Relaxed point defects in PBrS2Zn4 (I-42m)

Each is one defect in a periodic cell, named by the atoms that it adds and removes. Nearby atoms may have rearranged, and its site needn't be the most stable one. Unless it was free, the lattice is the bulk crystal's, which may come from another functional.

S in place of one Br atom (Br5P6S13Zn24, charge -1), relaxed in r2SCAN:
48
Lattice="2.7583 -8.2748 -5.5827 2.7583 8.2748 -5.5827 8.2748 -2.7583 5.5827" pbc="T T T"
P 5.522 -0.005 -11.157
S 5.522 -2.744 -8.344
S 8.258 -0.011 -8.345
S 5.511 2.74 -8.338
Zn 3.957 -3.949 -7.073
Zn 6.901 -1.397 -6.87
Zn 4.121 1.391 -6.867
Br 5.515 -5.522 -5.578
P 8.278 -2.745 -5.61
S 5.515 0.007 -5.587
P 2.772 2.747 -5.594
P 8.254 2.748 -5.578
P 2.776 -2.75 -5.548
Zn 4.141 -1.39 -4.293
Zn 6.909 1.391 -4.293
Zn 3.963 -7.062 -4.065
Zn 12.58 -3.97 -4.065
Zn 7.085 -3.936 -4.09
Zn 9.487 -1.585 -4.069
Zn 3.935 3.972 -4.07
S 8.283 -5.518 -2.804
S 11.048 -2.76 -2.754
S 5.513 -2.742 -2.819
S 2.775 -0.01 -2.823
S 8.262 0.001 -2.822
S 5.514 2.737 -2.831
Zn 6.705 -6.71 -1.51
Zn 4.333 -4.307 -1.525
Zn 9.843 -4.331 -1.487
Zn 1.228 -1.197 -1.5
Zn 6.724 -1.213 -1.512
Zn 4.31 1.203 -1.517
Zn 9.838 1.161 -1.533
Zn 6.686 4.303 -1.536
Br 8.283 -8.273 0.006
Br 2.754 -2.752 -0.001
Br 8.261 -2.768 0.006
P 5.513 -0.006 -0.006
Br 8.278 2.753 -0.016
Zn 9.855 -6.729 1.529
Zn 6.713 -4.329 1.491
Zn 4.283 -1.194 1.498
Zn 9.838 -1.198 1.498
Zn 6.74 1.214 1.466
S 8.279 -5.511 2.795
S 5.516 -2.754 2.783
S 8.271 0.002 2.793
Zn 7.064 -1.556 4.096
